Relaxed structures from a DFT study of interstitial H in amorphous In-Ga oxide (In:Ga = 2:1)

They can include metastable forms and reference structures, such as a clean host or a free molecule. Learned potentials proposed many of the starting structures, and made any amorphous part.

A periodic cell (Ga24HIn48O108, charge +1), relaxed in r2SCAN:
181
Lattice="13.1881 0 0 0 13.1881 0 0 0 13.1881" pbc="T T T"
In 2.433 0.803 0.204
In 8.306 0.985 0.229
O 7.52 7.388 0.35
O 11.938 10.588 0.351
In 0.748 11.164 0.409
O 2.791 11.924 0.419
O 10.228 12.901 0.503
O 10.557 8.186 0.578
O 2.434 6.975 0.716
Ga 4.451 11.174 0.79
Ga 8.805 8.565 0.926
Ga 0.607 7.019 0.991
O 8.169 10.296 0.951
In 11.862 0.944 1.071
O 3.998 4.019 1.055
In 10.043 4.058 1.095
O 0.681 0.361 1.268
O 6.359 2.013 1.335
O 11.903 3.062 1.274
Ga 0.268 4.013 1.371
O 7.529 4.807 1.429
O 0.393 8.768 1.527
H 4.433 4.734 1.637
Ga 11.745 9.28 1.639
O 9.025 2.405 1.844
O 5.623 8.41 1.872
O 12.967 5.75 2.044
O 7.78 13.046 1.951
O 3.542 0.941 2.064
In 9.44 11.84 2.196
Ga 7.152 3.288 2.439
In 6.859 6.656 2.377
In 3.625 7.644 2.37
O 5.219 11.393 2.442
In 5.781 0.271 2.464
O 4.763 5.935 2.548
O 0.667 11.263 2.638
O 1.419 3.606 2.721
O 8.331 8.249 2.74
O 10.066 5.293 2.79
O 3.055 9.569 2.777
In 6.794 9.976 2.848
O 10.913 10.466 2.919
O 10.968 0.208 2.989
In 3.375 2.821 3.086
In 1.886 13.037 3.127
O 11.649 8.053 3.194
O 5.423 3.447 3.446
Ga 11.506 6.228 3.42
In 1.068 9.315 3.522
In 9.689 1.741 3.719
O 1.941 7.262 3.861
O 8.45 10.775 3.88
In 1.344 5.216 4.095
In 9.851 8.827 4.053
In 12.169 11.921 4.055
O 7.958 3.094 4.161
O 6.983 5.795 4.234
Ga 3.897 10.316 4.229
Ga 5.043 5.232 4.316
O 0.363 0.181 4.54
O 5.68 0.667 4.476
O 3.125 11.93 4.5
O 2.627 1.472 4.572
O 3.215 4.428 4.59
O 10.658 3.315 4.726
In 8.937 4.995 4.656
O 12.61 5.54 4.746
O 5.586 9.781 4.671
O 10.031 6.805 5.024
O 8.839 0.444 5.105
O 0.06 10.272 5.124
In 6.196 2.536 5.283
O 4.651 6.843 5.343
O 2.76 9.539 5.581
In 4.049 0.188 5.721
Ga 1.158 1.22 5.843
In 8.987 11.57 5.786
In 2.785 7.471 5.92
O 11.078 11.846 5.929
O 9.826 9.416 6.046
O 5.466 4.395 6.065
Ga 11.374 2.921 6.323
Ga 6.296 9.572 6.348
O 7.238 8.05 6.459
In 1.548 11.068 6.471
O 1.644 5.737 6.562
Ga 8.832 1.21 6.743
O 4.526 2.017 6.695
In 3.382 3.813 6.672
In 12.725 6.213 6.686
In 6.197 6.251 6.714
In 11.794 9.917 6.742
O 7.163 11.156 6.714
O 12.454 1.438 6.769
O 1.562 2.749 6.847
O 8.246 5.396 6.774
O 2.124 13.069 6.842
In 9.244 7.492 6.906
O 7.261 2.083 7.09
O 12.946 8.204 7.212
O 9.856 2.618 7.308
O 12.148 4.171 7.511
O 4.802 12.499 7.577
O 9.349 12.952 7.722
O 12.97 11.362 7.849
O 10.939 6.632 7.94
O 2.974 7.68 7.979
In 11.547 12.939 7.976
In 8.304 3.799 8.135
O 5.414 9.671 8.158
Ga 6.296 11.567 8.338
In 5.609 1.688 8.436
O 2.395 10.633 8.423
In 0.241 2.624 8.455
O 3.805 4.687 8.534
Ga 3.582 9.236 8.667
O 10.977 9.441 8.668
In 2.149 5.897 8.767
O 5.885 6.583 8.781
In 3.063 12.715 8.829
O 8.68 8.201 8.915
Ga 11.346 5.094 9.013
Ga 12.11 7.943 9.015
O 13.143 6.107 9.203
O 6.517 0.006 9.424
O 6.591 3.402 9.373
O 12.134 1.295 9.506
O 9.496 4.928 9.46
O 7.812 10.895 9.451
O 3.885 1.379 9.615
In 6.68 8.318 9.585
Ga 9.57 10.076 9.641
O 1.204 12.955 9.678
O 8.928 1.978 9.826
O 1.502 3.585 9.804
O 10.546 11.93 9.837
In 8.655 12.994 9.753
Ga 9.217 6.725 9.949
In 0.52 10.946 9.858
O 0.14 8.907 10.014
In 5.312 5.088 10.157
O 11.854 4.037 10.461
O 3.489 8.804 10.456
O 4.066 11.733 10.515
O 10.894 7.198 10.584
Ga 2.836 2.483 10.71
In 10.702 2.381 10.939
O 2.112 6.19 10.938
O 7.683 6.686 10.884
Ga 0.075 0.587 10.991
Ga 7.675 2.798 10.982
In 0.389 4.905 11.162
In 5.306 0.036 11.309
In 1.509 8.125 11.307
O 6.355 9.326 11.342
O 3.937 3.857 11.363
O 9.504 9.981 11.511
Ga 3.479 10.328 11.513
O 12.904 12.015 11.599
O 1.485 1.623 11.704
O 6.658 4.176 11.807
O 8.517 12.68 11.813
O 6.71 1.514 11.886
O 1.634 10.134 11.878
In 10.812 11.653 12.037
O 4.924 6.324 12.061
In 7.573 10.84 12.097
O 11.899 1.258 12.155
O 4.053 1.386 12.314
O 9.137 2.842 12.357
Ga 11.112 7.033 12.401
O 12.985 6.911 12.473
In 7.922 5.567 12.606
In 3.154 5.357 12.711
O 10.046 5.563 12.816
In 5.577 8.108 12.82
In 5.315 2.921 12.921
O 5.812 11.928 12.894
O 1.183 4.404 13.013
O 4.128 9.6 13.091

A periodic cell (Ga24HIn48O108, charge +1), relaxed in HSE06:
181
Lattice="13.1881 0 0 0 13.1881 0 0 0 13.1881" pbc="T T T"
In 2.454 0.78 0.2
In 8.333 0.983 0.216
O 7.506 7.373 0.355
O 11.962 10.593 0.359
In 0.751 11.197 0.433
O 2.831 11.91 0.37
O 10.248 12.895 0.493
O 10.539 8.209 0.552
O 2.429 6.964 0.734
Ga 4.5 11.186 0.76
Ga 8.789 8.551 0.931
O 8.173 10.285 0.942
O 4.012 4.043 1.029
Ga 0.604 7.032 1.005
In 11.877 0.937 1.054
In 10.071 4.044 1.106
O 0.675 0.29 1.214
O 11.928 3.052 1.27
O 6.335 2.011 1.362
Ga 0.278 4.031 1.366
O 7.494 4.811 1.431
H 4.434 4.737 1.625
O 0.378 8.757 1.594
Ga 11.736 9.28 1.639
O 9.029 2.413 1.839
O 5.619 8.405 1.863
O 7.816 13.064 1.939
O 12.963 5.752 2.043
O 3.486 0.959 2.069
In 9.453 11.835 2.18
Ga 7.132 3.297 2.443
In 6.83 6.651 2.375
In 3.621 7.65 2.36
O 5.275 11.417 2.4
In 5.834 0.272 2.495
O 4.742 5.948 2.574
O 1.438 3.646 2.715
O 8.306 8.247 2.741
O 0.702 11.27 2.653
O 10.07 5.253 2.806
O 3.08 9.563 2.805
In 6.79 9.965 2.843
O 10.917 10.473 2.918
O 10.973 0.212 2.975
In 3.361 2.823 3.111
In 1.902 13.034 3.14
O 11.568 8.032 3.163
Ga 11.489 6.217 3.428
O 5.393 3.451 3.46
In 1.099 9.341 3.538
In 9.685 1.737 3.707
O 1.952 7.276 3.876
O 8.444 10.78 3.859
In 9.827 8.818 4.043
In 1.347 5.242 4.092
In 12.172 11.929 4.051
O 7.939 3.09 4.153
O 6.969 5.784 4.22
Ga 5.025 5.238 4.331
Ga 3.9 10.312 4.262
O 0.365 0.193 4.519
O 5.679 0.688 4.484
O 3.187 11.952 4.471
O 2.632 1.469 4.588
O 3.192 4.431 4.623
O 10.642 3.286 4.737
In 8.91 4.991 4.65
O 5.594 9.788 4.679
O 12.622 5.572 4.75
O 9.994 6.788 5.023
O 8.848 0.447 5.103
O 0.062 10.282 5.127
In 6.187 2.552 5.29
O 4.651 6.836 5.378
O 2.74 9.553 5.586
In 4.054 0.191 5.731
Ga 1.163 1.205 5.842
In 8.982 11.572 5.757
In 2.795 7.484 5.922
O 11.063 11.832 5.91
O 9.816 9.402 6.023
O 5.454 4.394 6.073
Ga 11.361 2.91 6.332
Ga 6.308 9.565 6.356
O 7.224 8.033 6.476
In 1.522 11.053 6.505
O 1.636 5.782 6.577
Ga 8.824 1.211 6.739
O 4.529 2.016 6.709
In 3.378 3.801 6.689
In 6.189 6.239 6.735
In 12.731 6.22 6.694
In 11.77 9.922 6.729
O 7.178 11.148 6.711
O 12.446 1.429 6.769
O 8.224 5.377 6.771
O 2.123 13.042 6.83
O 1.564 2.73 6.85
In 9.236 7.48 6.897
O 7.255 2.082 7.086
O 12.911 8.216 7.203
O 9.84 2.62 7.309
O 12.15 4.158 7.51
O 4.805 12.496 7.584
O 9.359 12.968 7.723
O 12.941 11.364 7.849
O 10.944 6.625 7.931
O 2.995 7.712 7.972
In 11.539 12.949 7.981
In 8.3 3.798 8.135
O 5.428 9.675 8.172
Ga 6.31 11.563 8.334
In 5.616 1.679 8.439
In 0.243 2.62 8.441
O 2.39 10.64 8.427
O 3.769 4.703 8.535
O 10.946 9.438 8.646
Ga 3.591 9.258 8.69
In 2.156 5.954 8.755
O 5.887 6.554 8.801
In 3.068 12.709 8.836
O 8.674 8.154 8.896
Ga 11.356 5.093 9.005
Ga 12.092 7.954 9
O 13.155 6.106 9.179
O 6.519 0.003 9.425
O 6.598 3.388 9.378
O 9.508 4.919 9.435
O 7.835 10.915 9.438
O 12.149 1.303 9.501
O 3.892 1.373 9.61
In 6.704 8.273 9.593
Ga 9.588 10.126 9.636
O 1.208 12.941 9.674
O 8.939 1.971 9.846
O 1.489 3.533 9.818
In 0.5 10.956 9.849
O 10.549 11.944 9.828
In 8.659 13.003 9.756
Ga 9.232 6.707 9.942
O 0.125 8.926 9.994
In 5.299 5.066 10.165
O 11.848 4.059 10.473
O 3.435 8.837 10.468
O 4.035 11.747 10.54
O 10.902 7.183 10.585
Ga 2.843 2.465 10.717
In 10.713 2.391 10.938
O 2.087 6.207 10.929
O 7.716 6.662 10.899
Ga 0.081 0.588 10.985
Ga 7.679 2.79 10.994
In 0.413 4.877 11.132
In 5.312 0.035 11.305
In 1.46 8.134 11.303
O 6.412 9.294 11.335
O 3.928 3.856 11.363
O 9.526 10.008 11.497
Ga 3.424 10.35 11.544
O 12.887 12.016 11.572
O 1.509 1.587 11.713
O 6.659 4.168 11.816
O 8.531 12.678 11.808
O 6.721 1.509 11.905
O 1.595 10.116 11.927
O 4.904 6.34 12.036
In 10.827 11.646 12.04
O 11.909 1.274 12.146
In 7.596 10.835 12.088
O 4.071 1.384 12.316
O 9.15 2.836 12.355
Ga 11.111 7.03 12.405
O 12.984 6.955 12.493
In 7.928 5.554 12.621
In 3.15 5.37 12.701
In 5.581 8.107 12.801
O 5.847 11.915 12.847
In 5.319 2.916 12.928
O 10.047 5.562 12.85
O 1.175 4.425 12.998
O 4.162 9.611 13.077

A periodic cell (Ga24HIn48O108, charge +1), relaxed in r2SCAN:
181
Lattice="13.1881 0 0 0 13.1881 0 0 0 13.1881" pbc="T T T"
In 2.435 0.8 0.193
In 8.293 0.985 0.235
O 7.534 7.383 0.341
O 11.943 10.592 0.357
In 0.757 11.145 0.405
O 2.79 11.916 0.406
O 10.222 12.896 0.508
O 10.568 8.188 0.569
O 2.429 6.965 0.704
Ga 4.446 11.167 0.791
Ga 8.818 8.572 0.904
Ga 0.602 7.023 0.985
O 8.153 10.289 0.95
In 11.863 0.938 1.066
O 3.986 4.003 1.079
In 10.037 4.054 1.091
O 0.689 0.383 1.271
O 6.369 2 1.342
O 11.893 3.055 1.27
Ga 0.253 4.015 1.376
O 7.545 4.794 1.42
O 0.401 8.771 1.536
Ga 11.751 9.28 1.644
O 9.026 2.397 1.851
H 4.474 5.049 1.87
O 5.62 8.343 1.897
O 3.563 0.922 2.047
O 12.928 5.756 2.009
O 7.775 13.029 1.951
In 9.441 11.84 2.202
In 3.605 7.654 2.335
Ga 7.167 3.275 2.441
In 6.921 6.644 2.359
O 5.219 11.369 2.447
In 5.779 0.26 2.464
O 4.74 5.878 2.507
O 0.678 11.272 2.634
O 1.398 3.622 2.735
O 8.346 8.252 2.725
O 3.066 9.586 2.742
O 10.055 5.295 2.788
In 6.801 9.956 2.846
O 10.915 10.468 2.921
O 10.973 0.207 2.989
In 3.391 2.856 2.995
In 1.893 13.056 3.118
O 11.64 8.051 3.188
Ga 11.514 6.222 3.386
O 5.449 3.438 3.455
In 1.092 9.331 3.527
In 9.705 1.744 3.724
O 1.967 7.251 3.824
O 8.45 10.767 3.883
In 1.359 5.205 4.133
In 9.856 8.827 4.057
In 12.176 11.924 4.051
O 7.974 3.093 4.17
O 6.978 5.785 4.206
Ga 3.914 10.334 4.192
Ga 5.074 5.197 4.336
O 0.37 0.186 4.534
O 5.702 0.642 4.479
O 2.643 1.492 4.537
O 3.126 11.934 4.492
O 3.245 4.42 4.574
O 10.671 3.321 4.725
In 8.945 4.992 4.665
O 12.61 5.555 4.729
O 5.587 9.773 4.668
O 10.014 6.809 5.029
O 8.849 0.446 5.109
O 0.055 10.276 5.119
In 6.212 2.514 5.283
O 4.666 6.828 5.307
O 2.737 9.535 5.52
In 4.051 0.193 5.707
Ga 1.177 1.234 5.816
In 8.992 11.57 5.785
In 2.803 7.474 5.891
O 11.082 11.85 5.929
O 5.491 4.385 6.079
O 9.825 9.419 6.051
Ga 11.378 2.921 6.323
Ga 6.301 9.575 6.346
O 1.641 5.751 6.519
O 7.227 8.044 6.464
In 1.553 11.075 6.454
Ga 8.842 1.21 6.748
O 4.536 2.012 6.687
In 3.394 3.8 6.657
In 12.717 6.22 6.672
In 6.184 6.251 6.737
In 11.795 9.921 6.744
O 7.17 11.155 6.715
O 12.459 1.439 6.764
O 1.56 2.764 6.819
O 8.237 5.396 6.776
O 2.131 13.078 6.829
In 9.238 7.492 6.906
O 7.267 2.075 7.096
O 12.944 8.207 7.205
O 9.858 2.626 7.308
O 12.157 4.174 7.502
O 4.809 12.498 7.569
O 9.357 12.953 7.727
O 12.978 11.363 7.844
O 10.942 6.631 7.938
O 2.994 7.677 7.949
In 11.556 12.94 7.973
In 8.3 3.799 8.14
O 5.421 9.671 8.155
Ga 6.3 11.568 8.338
In 5.611 1.685 8.435
In 0.248 2.616 8.441
O 2.407 10.627 8.398
O 3.805 4.7 8.505
Ga 3.589 9.23 8.659
O 10.989 9.447 8.678
In 2.152 5.903 8.752
O 5.876 6.587 8.797
In 3.071 12.705 8.82
O 8.687 8.203 8.912
Ga 11.352 5.091 9.006
Ga 12.118 7.943 9.012
O 13.157 6.103 9.186
O 6.519 0.004 9.426
O 6.584 3.402 9.373
O 12.14 1.29 9.501
O 9.502 4.928 9.455
O 7.815 10.893 9.455
O 3.88 1.37 9.595
In 6.689 8.323 9.584
Ga 9.579 10.082 9.649
O 1.214 12.938 9.678
O 8.921 1.981 9.833
O 1.51 3.568 9.789
O 10.546 11.931 9.845
In 8.657 12.996 9.757
Ga 9.227 6.726 9.944
In 0.529 10.933 9.852
O 0.168 8.894 9.999
In 5.297 5.085 10.168
O 3.501 8.793 10.445
O 11.858 4.036 10.456
O 4.076 11.721 10.51
O 10.905 7.199 10.578
Ga 2.841 2.464 10.71
In 10.7 2.385 10.941
O 2.128 6.169 10.934
O 7.692 6.688 10.88
Ga 0.074 0.576 10.983
Ga 7.658 2.794 10.991
In 0.407 4.89 11.147
In 5.307 0.035 11.312
O 3.932 3.851 11.342
In 1.523 8.103 11.308
O 6.358 9.322 11.345
O 9.505 9.984 11.521
Ga 3.493 10.312 11.51
O 12.915 12 11.596
O 1.475 1.619 11.698
O 6.646 4.172 11.814
O 8.51 12.683 11.816
O 6.697 1.516 11.901
O 1.649 10.113 11.878
In 10.819 11.659 12.041
O 11.882 1.23 12.145
O 4.913 6.309 12.075
In 7.569 10.844 12.096
O 4.043 1.387 12.289
O 9.135 2.849 12.361
Ga 11.124 7.029 12.395
O 12.997 6.926 12.463
In 7.931 5.554 12.59
In 3.157 5.301 12.752
O 10.054 5.563 12.812
In 5.584 8.088 12.812
O 5.806 11.927 12.902
In 5.284 2.933 12.959
O 1.16 4.399 13.014
O 4.143 9.586 13.095

A periodic cell (Ga24HIn48O108, charge +1), relaxed in HSE06:
181
Lattice="13.1881 0 0 0 13.1881 0 0 0 13.1881" pbc="T T T"
In 2.46 0.774 0.186
In 8.316 0.982 0.223
O 7.518 7.37 0.345
O 11.969 10.592 0.362
In 0.76 11.184 0.427
O 2.831 11.899 0.355
O 10.551 8.211 0.542
O 10.246 12.89 0.494
O 2.422 6.949 0.728
Ga 4.494 11.175 0.762
Ga 8.803 8.557 0.907
O 8.156 10.278 0.941
In 11.88 0.933 1.048
Ga 0.597 7.035 0.998
O 3.99 4.008 1.067
In 10.063 4.041 1.102
O 0.686 0.306 1.215
O 11.916 3.044 1.276
O 6.351 1.998 1.368
Ga 0.261 4.033 1.376
O 7.512 4.801 1.425
O 0.386 8.758 1.606
Ga 11.742 9.28 1.644
O 9.027 2.406 1.847
H 4.465 5.078 1.9
O 5.612 8.332 1.891
O 7.808 13.043 1.935
O 3.521 0.938 2.046
O 12.909 5.76 1.997
In 9.455 11.837 2.185
In 3.598 7.663 2.324
Ga 7.15 3.286 2.446
In 6.897 6.642 2.359
O 5.272 11.389 2.407
In 5.825 0.26 2.49
O 4.712 5.885 2.534
O 0.711 11.279 2.648
O 1.416 3.671 2.735
O 8.32 8.251 2.725
O 10.057 5.258 2.804
O 3.09 9.583 2.771
In 6.798 9.948 2.84
O 10.92 10.476 2.92
O 10.976 0.211 2.973
In 3.384 2.865 3.001
In 1.909 13.056 3.127
O 11.559 8.029 3.156
Ga 11.506 6.209 3.379
O 5.428 3.443 3.471
In 1.12 9.358 3.542
In 9.702 1.741 3.712
O 1.985 7.264 3.84
O 8.446 10.77 3.86
In 9.832 8.816 4.048
In 12.179 11.935 4.047
O 7.96 3.091 4.164
In 1.37 5.23 4.15
O 6.963 5.774 4.191
Ga 3.917 10.33 4.225
Ga 5.063 5.195 4.357
O 0.37 0.205 4.508
O 5.704 0.66 4.486
O 2.651 1.491 4.542
O 3.185 11.957 4.461
O 3.233 4.417 4.608
O 10.656 3.295 4.736
In 8.92 4.989 4.661
O 12.621 5.59 4.728
O 5.596 9.78 4.675
O 9.97 6.799 5.031
O 8.859 0.45 5.106
O 0.061 10.29 5.122
In 6.207 2.525 5.289
O 4.669 6.816 5.344
O 2.725 9.552 5.53
In 4.058 0.196 5.713
Ga 1.188 1.222 5.808
In 8.988 11.573 5.754
In 2.818 7.491 5.891
O 11.068 11.838 5.908
O 9.815 9.409 6.027
O 5.486 4.38 6.091
Ga 11.367 2.911 6.331
Ga 6.311 9.568 6.353
O 1.63 5.8 6.52
O 7.211 8.027 6.482
In 1.528 11.062 6.487
Ga 8.837 1.209 6.745
O 4.542 2.007 6.7
In 3.395 3.784 6.673
In 12.719 6.232 6.675
In 11.771 9.929 6.73
O 7.186 11.146 6.711
O 12.451 1.432 6.766
O 1.565 2.746 6.818
O 8.214 5.377 6.775
In 6.177 6.237 6.763
O 2.131 13.054 6.813
In 9.229 7.484 6.9
O 7.263 2.071 7.094
O 12.906 8.222 7.194
O 9.843 2.626 7.309
O 12.16 4.163 7.5
O 4.811 12.492 7.574
O 9.37 12.967 7.731
O 12.949 11.366 7.845
O 10.946 6.626 7.928
O 3.008 7.711 7.942
In 11.549 12.953 7.978
In 8.298 3.795 8.142
O 5.433 9.674 8.167
Ga 6.314 11.564 8.332
In 5.621 1.674 8.438
In 0.252 2.61 8.422
O 2.402 10.634 8.401
O 3.766 4.715 8.503
In 2.156 5.96 8.738
Ga 3.598 9.253 8.681
O 10.953 9.444 8.653
O 5.871 6.559 8.82
In 3.076 12.699 8.826
O 8.677 8.151 8.894
Ga 11.366 5.091 8.997
Ga 12.097 7.956 8.994
O 13.171 6.104 9.157
O 6.521 0 9.427
O 6.591 3.389 9.379
O 9.517 4.918 9.431
O 7.837 10.911 9.441
O 12.155 1.298 9.495
O 3.889 1.364 9.589
In 6.71 8.279 9.591
Ga 9.596 10.133 9.645
O 1.218 12.927 9.671
O 1.497 3.51 9.8
In 0.509 10.946 9.845
O 10.55 11.944 9.841
In 8.662 13.006 9.761
O 8.932 1.976 9.854
Ga 9.24 6.705 9.938
O 0.148 8.915 9.979
In 5.284 5.063 10.179
O 11.856 4.059 10.467
O 3.445 8.827 10.457
O 4.043 11.734 10.537
O 10.911 7.182 10.578
Ga 2.851 2.443 10.715
In 10.711 2.398 10.94
O 2.101 6.184 10.924
O 7.722 6.66 10.894
Ga 0.08 0.581 10.977
Ga 7.661 2.786 11.004
In 0.438 4.852 11.116
In 5.314 0.032 11.307
O 3.92 3.85 11.342
In 1.47 8.109 11.299
O 6.413 9.288 11.338
O 9.524 10.008 11.506
Ga 3.434 10.334 11.542
O 12.898 12.007 11.572
O 1.502 1.581 11.706
O 6.645 4.164 11.825
O 8.518 12.681 11.811
O 6.708 1.511 11.92
O 1.607 10.093 11.927
In 10.834 11.647 12.044
O 11.9 1.261 12.138
O 4.89 6.319 12.057
In 7.591 10.837 12.088
O 4.062 1.386 12.287
O 9.147 2.844 12.361
Ga 11.124 7.027 12.398
O 12.994 6.975 12.482
In 7.935 5.541 12.605
In 3.153 5.303 12.753
O 10.053 5.563 12.847
In 5.585 8.083 12.791
O 5.838 11.911 12.855
In 5.283 2.929 12.972
O 1.15 4.417 13.002
O 4.173 9.591 13.083

A periodic cell (Ga24HIn48O108, charge +1), relaxed in r2SCAN:
181
Lattice="13.1881 0 0 0 13.1881 0 0 0 13.1881" pbc="T T T"
In 2.453 0.776 0.214
In 8.354 0.971 0.243
O 7.507 7.349 0.388
O 11.853 10.553 0.394
In 0.566 11.338 0.549
O 2.614 11.854 0.493
O 10.523 8.154 0.6
O 10.233 12.826 0.571
O 2.453 6.989 0.669
Ga 8.788 8.557 0.942
O 8.136 10.273 0.903
O 11.932 3.149 0.969
O 3.821 3.658 0.95
Ga 0.613 7.038 0.977
In 11.717 1.046 1.107
In 9.998 4.036 1.073
Ga 3.854 10.68 1.129
O 0.6 0.392 1.286
O 6.452 2.019 1.331
Ga 0.283 4.033 1.279
O 7.601 4.783 1.422
O 9.511 2.119 1.712
O 0.311 8.681 1.724
Ga 11.695 9.237 1.695
O 5.574 8.456 1.849
O 7.681 12.925 1.857
O 3.517 0.876 2.079
O 13.084 5.74 2.111
In 9.419 11.828 2.223
O 5.15 11.364 2.271
In 5.691 0.248 2.37
Ga 6.894 3.424 2.434
In 6.854 6.667 2.399
In 3.602 7.587 2.384
O 4.804 5.965 2.515
O 3.109 9.641 2.614
O 1.29 3.497 2.695
O 0.653 11.265 2.73
O 10.084 5.23 2.785
O 8.274 8.283 2.754
In 6.772 10.049 2.769
In 3.31 2.889 2.912
O 10.862 10.447 2.955
O 11.018 0.179 3.081
O 11.508 8.03 3.224
In 1.816 13.08 3.159
O 5.319 3.478 3.448
Ga 11.417 6.234 3.522
In 1.063 9.297 3.59
In 9.666 1.717 3.723
O 1.978 7.274 3.831
In 1.253 5.235 3.914
O 8.41 10.782 3.921
O 7.923 3.058 3.977
In 9.776 8.85 4.106
In 12.117 11.86 4.103
O 6.97 5.745 4.22
Ga 3.906 10.332 4.207
Ga 4.942 5.279 4.275
O 5.649 0.709 4.38
O 2.488 1.524 4.49
O 3.119 4.497 4.505
O 3.13 11.942 4.499
In 8.91 4.935 4.624
O 10.58 3.322 4.75
O 5.598 9.842 4.653
O 12.616 5.583 4.792
O 0.489 13.021 4.856
O 9.992 6.752 4.992
O 8.799 0.459 5.114
O 13.143 10.188 5.142
In 6.166 2.577 5.22
O 4.64 6.915 5.299
O 2.609 9.52 5.341
In 4.032 0.284 5.641
In 8.964 11.599 5.836
Ga 1.139 1.28 5.882
In 2.767 7.485 5.925
O 5.397 4.453 5.998
O 11.042 11.814 5.986
O 9.862 9.368 6.122
In 1.489 11.277 6.25
Ga 11.356 2.974 6.332
Ga 6.354 9.603 6.33
O 7.273 8.051 6.437
O 4.48 2.119 6.601
In 3.315 3.914 6.618
Ga 8.809 1.268 6.735
O 12.443 1.494 6.715
O 8.245 5.381 6.748
O 1.7 5.764 6.662
In 12.781 6.227 6.738
In 6.199 6.263 6.654
In 11.824 9.873 6.821
O 7.199 11.156 6.818
O 2.191 0.017 6.872
O 1.529 2.823 6.858
In 9.27 7.419 6.899
O 7.259 2.201 6.996
O 9.859 2.649 7.338
O 13.057 8.204 7.301
O 12.146 4.207 7.518
O 4.912 12.681 7.452
O 9.362 13.021 7.703
O 13.017 11.446 7.782
O 10.982 6.655 7.94
In 11.551 12.976 7.914
O 3.081 7.722 7.973
O 5.458 9.625 8.074
O 2.452 10.695 8.131
In 8.321 3.844 8.167
In 5.598 1.722 8.311
Ga 6.22 11.62 8.437
In 0.237 2.72 8.494
O 3.831 4.706 8.515
Ga 3.614 9.349 8.54
In 3.159 12.699 8.716
In 2.221 5.968 8.818
O 6.004 6.502 8.761
O 8.786 8.294 8.897
O 11.233 9.483 8.861
Ga 11.343 5.124 9.029
O 13.175 6.118 9.242
Ga 12.347 7.953 9.152
O 6.674 0.17 9.296
O 6.617 3.372 9.361
O 12.322 1.204 9.476
O 9.503 5.008 9.481
In 6.746 8.283 9.486
O 3.929 1.365 9.604
Ga 9.662 10.095 9.644
O 7.815 10.906 9.565
In 0.567 10.868 9.69
In 8.72 13.045 9.733
O 9.021 2.032 9.847
O 1.533 3.636 9.831
O 10.567 11.939 9.777
O 4.712 11.623 9.905
O 1.48 12.726 9.89
Ga 9.312 6.823 9.966
In 5.296 5.022 10.125
O 0.551 8.845 10.07
O 11.932 3.993 10.403
O 3.633 9.166 10.369
O 10.994 7.214 10.616
Ga 2.815 2.474 10.675
O 7.783 6.838 10.915
Ga 0.155 0.456 10.975
In 10.775 2.38 11.006
Ga 7.713 2.796 10.986
O 2.231 6.243 10.959
In 5.402 0.11 11.111
In 0.407 5.048 11.18
O 3.975 3.778 11.332
O 6.292 9.234 11.301
Ga 4.723 10.371 11.334
In 2.137 8.236 11.455
O 9.586 9.982 11.51
O 12.951 11.859 11.549
O 1.495 1.581 11.702
O 6.656 4.166 11.786
O 8.64 12.718 11.798
O 6.766 1.502 11.897
O 4.892 6.302 12.038
In 7.692 10.838 11.991
In 10.842 11.728 12.028
O 11.836 1.011 12.102
O 4.117 1.181 12.314
H 0.216 9.436 12.268
O 9.155 2.861 12.364
Ga 11.089 6.986 12.449
O 5.74 11.635 12.368
In 7.905 5.566 12.557
O 12.907 6.753 12.559
O 1.125 9.61 12.556
In 3.228 5.211 12.841
O 9.991 5.545 12.791
In 5.282 2.826 12.903
In 5.586 8.01 12.899
O 4.026 9.488 12.915
O 1.234 4.398 12.956
